Relaxed crystal structures

TlBi2In3S9 (P21/m), relaxed in HSE06+D3:
{"group": "P2_1/m", "cell": {"a": 10.975, "b": 3.894, "c": 16.003, "beta": 93.78}, "sites": [["Bi", "2e", 0.101, 0.25, 0.1058], ["Bi", "2e", 0.1398, 0.25, 0.4236], ["In", "2e", 0.1376, 0.25, 0.6821], ["In", "2e", 0.5098, 0.25, 0.4045], ["Tl", "2e", 0.5149, 0.25, 0.7924], ["In", "2e", 0.7372, 0.25, 0.0776], ["S", "2e", 0.0883, 0.25, 0.9442], ["S", "2e", 0.3641, 0.25, 0.6568], ["S", "2e", 0.3708, 0.25, 0.2628], ["S", "2e", 0.4125, 0.25, 0.924], ["S", "2e", 0.6286, 0.25, 0.5454], ["S", "2e", 0.7367, 0.25, 0.9172], ["S", "2e", 0.85, 0.25, 0.2177], ["S", "2e", 0.9016, 0.25, 0.435], ["S", "2e", 0.9016, 0.25, 0.6886]]}

TlBi2In3S9 (P21/m), relaxed in r2SCAN:
{"group": "P2_1/m", "cell": {"a": 11.309, "b": 3.947, "c": 16.581, "beta": 94.16}, "sites": [["Bi", "2e", 0.1109, 0.25, 0.0971], ["Bi", "2e", 0.1337, 0.25, 0.4255], ["In", "2e", 0.1377, 0.25, 0.6814], ["In", "2e", 0.5103, 0.25, 0.4065], ["Tl", "2e", 0.4976, 0.25, 0.7863], ["In", "2e", 0.7433, 0.25, 0.0823], ["S", "2e", 0.0862, 0.25, 0.9413], ["S", "2e", 0.3589, 0.25, 0.6511], ["S", "2e", 0.3844, 0.25, 0.2616], ["S", "2e", 0.4041, 0.25, 0.9176], ["S", "2e", 0.6238, 0.25, 0.5468], ["S", "2e", 0.7325, 0.25, 0.924], ["S", "2e", 0.8508, 0.25, 0.2208], ["S", "2e", 0.9019, 0.25, 0.4338], ["S", "2e", 0.9048, 0.25, 0.6828]]}

TlBi4In7S18 (Pm), relaxed in HSE06+D3:
{"group": "Pm", "cell": {"a": 10.94, "b": 3.896, "c": 15.934, "beta": 94.1}, "sites": [["Bi", "1a", 0.099, 0, 0.1063], ["Bi", "1b", 0.9003, 0.5, 0.8942], ["Bi", "1a", 0.1354, 0, 0.4214], ["Bi", "1b", 0.8566, 0.5, 0.5755], ["In", "1a", 0.136, 0, 0.6806], ["In", "1b", 0.8558, 0.5, 0.3157], ["In", "1a", 0.5048, 0, 0.3994], ["In", "1b", 0.4875, 0.5, 0.5921], ["Tl", "1a", 0.5159, 0, 0.7901], ["In", "1b", 0.47, 0.5, 0.2029], ["In", "1a", 0.7305, 0, 0.0772], ["In", "1b", 0.2649, 0.5, 0.9215], ["S", "1a", 0.0901, 0, 0.9437], ["S", "1b", 0.913, 0.5, 0.0561], ["S", "1a", 0.3626, 0, 0.6543], ["S", "1b", 0.6263, 0.5, 0.3335], ["S", "1a", 0.3645, 0, 0.2579], ["S", "1b", 0.6296, 0.5, 0.7342], ["S", "1a", 0.4144, 0, 0.9224], ["S", "1b", 0.5832, 0.5, 0.077], ["S", "1a", 0.6255, 0, 0.5408], ["S", "1b", 0.3669, 0.5, 0.451], ["S", "1a", 0.7372, 0, 0.9172], ["S", "1b", 0.2648, 0.5, 0.0826], ["S", "1a", 0.8501, 0, 0.2152], ["S", "1b", 0.1501, 0.5, 0.7811], ["S", "1a", 0.8957, 0, 0.4329], ["S", "1b", 0.0951, 0.5, 0.5633], ["S", "1a", 0.8995, 0, 0.688], ["S", "1b", 0.0932, 0.5, 0.3092]]}

BiAuS2 (Pnma), relaxed in HSE06+D3:
{"group": "Pnma", "cell": {"a": 7.291, "b": 4.139, "c": 12.524}, "sites": [["Bi", "4c", 0.2681, 0.25, -0.0053], ["Au", "4c", 0.3903, 0.75, 0.2585], ["S", "4c", 0.5622, 0.25, 0.1108], ["S", "4c", 0.1493, 0.75, 0.1374]]}

TlBi4In6GaS18 (Pm), relaxed in HSE06+D3:
{"group": "Pm", "cell": {"a": 10.898, "b": 3.875, "c": 15.799, "beta": 93.8}, "sites": [["Bi", "1a", 0.099, 0, 0.1063], ["Bi", "1b", 0.9033, 0.5, 0.8887], ["Bi", "1a", 0.1374, 0, 0.4219], ["Bi", "1b", 0.8533, 0.5, 0.5783], ["In", "1a", 0.1416, 0, 0.6778], ["In", "1b", 0.8592, 0.5, 0.315], ["In", "1a", 0.5085, 0, 0.4022], ["Ga", "1b", 0.4893, 0.5, 0.5897], ["Tl", "1a", 0.5062, 0, 0.7815], ["In", "1b", 0.4734, 0.5, 0.2046], ["In", "1a", 0.7321, 0, 0.0725], ["In", "1b", 0.2688, 0.5, 0.9224], ["S", "1a", 0.094, 0, 0.9423], ["S", "1b", 0.9124, 0.5, 0.0522], ["S", "1a", 0.3658, 0, 0.6428], ["S", "1b", 0.6295, 0.5, 0.3347], ["S", "1a", 0.3662, 0, 0.2609], ["S", "1b", 0.6192, 0.5, 0.7218], ["S", "1a", 0.42, 0, 0.9205], ["S", "1b", 0.5834, 0.5, 0.0755], ["S", "1a", 0.6218, 0, 0.5454], ["S", "1b", 0.3741, 0.5, 0.459], ["S", "1a", 0.7382, 0, 0.9098], ["S", "1b", 0.2667, 0.5, 0.0844], ["S", "1a", 0.8502, 0, 0.2131], ["S", "1b", 0.1604, 0.5, 0.7788], ["S", "1a", 0.8969, 0, 0.4331], ["S", "1b", 0.0928, 0.5, 0.5617], ["S", "1a", 0.9033, 0, 0.6912], ["S", "1b", 0.0972, 0.5, 0.3078]]}

TlBi4In6AlS18 (Pm), relaxed in HSE06+D3:
{"group": "Pm", "cell": {"a": 10.897, "b": 3.859, "c": 15.792, "beta": 93.54}, "sites": [["Bi", "1a", 0.099, 0, 0.1063], ["Bi", "1b", 0.9031, 0.5, 0.8876], ["Bi", "1a", 0.1374, 0, 0.4205], ["Bi", "1b", 0.8531, 0.5, 0.579], ["In", "1a", 0.1432, 0, 0.6765], ["In", "1b", 0.8582, 0.5, 0.3151], ["In", "1a", 0.5058, 0, 0.4029], ["Al", "1b", 0.4886, 0.5, 0.5898], ["Tl", "1a", 0.5075, 0, 0.7809], ["In", "1b", 0.4744, 0.5, 0.2054], ["In", "1a", 0.7321, 0, 0.0719], ["In", "1b", 0.2681, 0.5, 0.9218], ["S", "1a", 0.0939, 0, 0.942], ["S", "1b", 0.9111, 0.5, 0.0512], ["S", "1a", 0.3677, 0, 0.6408], ["S", "1b", 0.6285, 0.5, 0.3356], ["S", "1a", 0.3651, 0, 0.2608], ["S", "1b", 0.6185, 0.5, 0.7189], ["S", "1a", 0.4201, 0, 0.9195], ["S", "1b", 0.5824, 0.5, 0.0753], ["S", "1a", 0.6179, 0, 0.5464], ["S", "1b", 0.3729, 0.5, 0.4606], ["S", "1a", 0.7375, 0, 0.9086], ["S", "1b", 0.2665, 0.5, 0.0841], ["S", "1a", 0.8487, 0, 0.2129], ["S", "1b", 0.1614, 0.5, 0.7778], ["S", "1a", 0.8967, 0, 0.433], ["S", "1b", 0.0922, 0.5, 0.561], ["S", "1a", 0.9039, 0, 0.6916], ["S", "1b", 0.0964, 0.5, 0.3064]]}

TlBi4In6SbS18 (Pm), relaxed in HSE06+D3:
{"group": "Pm", "cell": {"a": 10.966, "b": 3.914, "c": 16.024, "beta": 94.41}, "sites": [["Bi", "1a", 0.099, 0, 0.1063], ["Bi", "1b", 0.8963, 0.5, 0.8996], ["Bi", "1a", 0.1337, 0, 0.4258], ["Bi", "1b", 0.8564, 0.5, 0.5757], ["In", "1a", 0.1308, 0, 0.6845], ["In", "1b", 0.857, 0.5, 0.3178], ["In", "1a", 0.5103, 0, 0.396], ["Sb", "1b", 0.4877, 0.5, 0.5918], ["Tl", "1a", 0.5233, 0, 0.7903], ["In", "1b", 0.4603, 0.5, 0.2], ["In", "1a", 0.7298, 0, 0.0838], ["In", "1b", 0.2655, 0.5, 0.921], ["S", "1a", 0.0906, 0, 0.9455], ["S", "1b", 0.9177, 0.5, 0.0614], ["S", "1a", 0.3562, 0, 0.6573], ["S", "1b", 0.6257, 0.5, 0.3302], ["S", "1a", 0.3628, 0, 0.2609], ["S", "1b", 0.6485, 0.5, 0.7491], ["S", "1a", 0.413, 0, 0.9194], ["S", "1b", 0.5842, 0.5, 0.0803], ["S", "1a", 0.632, 0, 0.5363], ["S", "1b", 0.3693, 0.5, 0.4511], ["S", "1a", 0.738, 0, 0.9269], ["S", "1b", 0.2667, 0.5, 0.0822], ["S", "1a", 0.8545, 0, 0.2182], ["S", "1b", 0.1425, 0.5, 0.7837], ["S", "1a", 0.8956, 0, 0.4339], ["S", "1b", 0.0953, 0.5, 0.566], ["S", "1a", 0.8956, 0, 0.6873], ["S", "1b", 0.0943, 0.5, 0.3143]]}

TlBi4In7S18 (Pm), relaxed in r2SCAN:
{"group": "Pm", "cell": {"a": 11.306, "b": 3.955, "c": 16.517, "beta": 93.93}, "sites": [["Bi", "1a", 0.106, 0, 0.1], ["Bi", "1b", 0.888, 0.5, 0.9054], ["Bi", "1a", 0.1296, 0, 0.4248], ["Bi", "1b", 0.8642, 0.5, 0.5725], ["Tl", "1a", 0.1368, 0, 0.6853], ["In", "1b", 0.8598, 0.5, 0.3174], ["In", "1a", 0.5058, 0, 0.4068], ["In", "1b", 0.4918, 0.5, 0.5953], ["In", "1a", 0.5008, 0, 0.7866], ["In", "1b", 0.4995, 0.5, 0.2181], ["In", "1a", 0.7352, 0, 0.0831], ["In", "1b", 0.2595, 0.5, 0.9221], ["S", "1a", 0.0846, 0, 0.9439], ["S", "1b", 0.9097, 0.5, 0.0611], ["S", "1a", 0.3644, 0, 0.6565], ["S", "1b", 0.6364, 0.5, 0.3471], ["S", "1a", 0.3857, 0, 0.2598], ["S", "1b", 0.613, 0.5, 0.7436], ["S", "1a", 0.4046, 0, 0.915], ["S", "1b", 0.5895, 0.5, 0.0876], ["S", "1a", 0.6228, 0, 0.5466], ["S", "1b", 0.3742, 0.5, 0.4559], ["S", "1a", 0.7293, 0, 0.9252], ["S", "1b", 0.2647, 0.5, 0.0795], ["S", "1a", 0.8469, 0, 0.2203], ["S", "1b", 0.1389, 0.5, 0.7871], ["S", "1a", 0.8977, 0, 0.4323], ["S", "1b", 0.0952, 0.5, 0.5615], ["S", "1a", 0.8969, 0, 0.6813], ["S", "1b", 0.0922, 0.5, 0.3153]]}

BiAsS4 (P4/n), relaxed in HSE06+D3:
{"group": "P4/n", "origin": 2, "cell": {"a": 7.293, "c": 5.228}, "sites": [["Bi", "2c", 0.25, 0.25, -0.0231], ["As", "2a", 0.25, 0.75, 0], ["S", "8g", 0.3635, 0.5432, 0.2521]]}

TlBi3In7SbS18 (Pm), relaxed in HSE06+D3:
{"group": "Pm", "cell": {"a": 10.937, "b": 3.909, "c": 15.877, "beta": 94.69}, "sites": [["Bi", "1a", 0.0968, 0, 0.1068], ["Sb", "1b", 0.905, 0.5, 0.9036], ["Bi", "1a", 0.1382, 0, 0.4194], ["Bi", "1b", 0.865, 0.5, 0.5733], ["Tl", "1a", 0.1479, 0, 0.684], ["In", "1b", 0.8569, 0.5, 0.3149], ["In", "1a", 0.5067, 0, 0.4022], ["In", "1b", 0.4982, 0.5, 0.5962], ["In", "1a", 0.5367, 0, 0.7951], ["In", "1b", 0.4682, 0.5, 0.2056], ["In", "1a", 0.7221, 0, 0.0779], ["In", "1b", 0.2757, 0.5, 0.9223], ["S", "1a", 0.0829, 0, 0.9437], ["S", "1b", 0.9114, 0.5, 0.0585], ["S", "1a", 0.3794, 0, 0.6634], ["S", "1b", 0.627, 0.5, 0.335], ["S", "1a", 0.3628, 0, 0.2596], ["S", "1b", 0.6402, 0.5, 0.74], ["S", "1a", 0.4209, 0, 0.9203], ["S", "1b", 0.5773, 0.5, 0.0779], ["S", "1a", 0.6321, 0, 0.5429], ["S", "1b", 0.3716, 0.5, 0.4552], ["S", "1a", 0.7421, 0, 0.9201], ["S", "1b", 0.2626, 0.5, 0.081], ["S", "1a", 0.8469, 0, 0.2139], ["S", "1b", 0.1471, 0.5, 0.788], ["S", "1a", 0.899, 0, 0.43], ["S", "1b", 0.1022, 0.5, 0.5581], ["S", "1a", 0.905, 0, 0.6848], ["S", "1b", 0.0935, 0.5, 0.3056]]}

TlBi3In7SbS18 (Pm), relaxed in HSE06+D3:
{"group": "Pm", "cell": {"a": 11.07, "b": 3.853, "c": 15.891, "beta": 91.88}, "sites": [["Bi", "1a", 0.0968, 0, 0.1068], ["Bi", "1b", 0.9308, 0.5, 0.8762], ["Bi", "1a", 0.1354, 0, 0.411], ["Tl", "1b", 0.818, 0.5, 0.5855], ["Sb", "1a", 0.1323, 0, 0.6849], ["In", "1b", 0.858, 0.5, 0.3215], ["In", "1a", 0.4985, 0, 0.4009], ["In", "1b", 0.4587, 0.5, 0.5933], ["In", "1a", 0.5697, 0, 0.8152], ["In", "1b", 0.4891, 0.5, 0.2063], ["In", "1a", 0.7491, 0, 0.0766], ["In", "1b", 0.2832, 0.5, 0.9332], ["S", "1a", 0.1075, 0, 0.9431], ["S", "1b", 0.9201, 0.5, 0.0495], ["S", "1a", 0.3526, 0, 0.6714], ["S", "1b", 0.6281, 0.5, 0.3389], ["S", "1a", 0.3756, 0, 0.2574], ["S", "1b", 0.6158, 0.5, 0.7295], ["S", "1a", 0.4281, 0, 0.9278], ["S", "1b", 0.5985, 0.5, 0.0767], ["S", "1a", 0.5975, 0, 0.5452], ["S", "1b", 0.3536, 0.5, 0.4501], ["S", "1a", 0.7584, 0, 0.9114], ["S", "1b", 0.2669, 0.5, 0.0907], ["S", "1a", 0.8522, 0, 0.2182], ["S", "1b", 0.1719, 0.5, 0.788], ["S", "1a", 0.9015, 0, 0.4324], ["S", "1b", 0.1007, 0.5, 0.581], ["S", "1a", 0.9259, 0, 0.7309], ["S", "1b", 0.0998, 0.5, 0.3011]]}
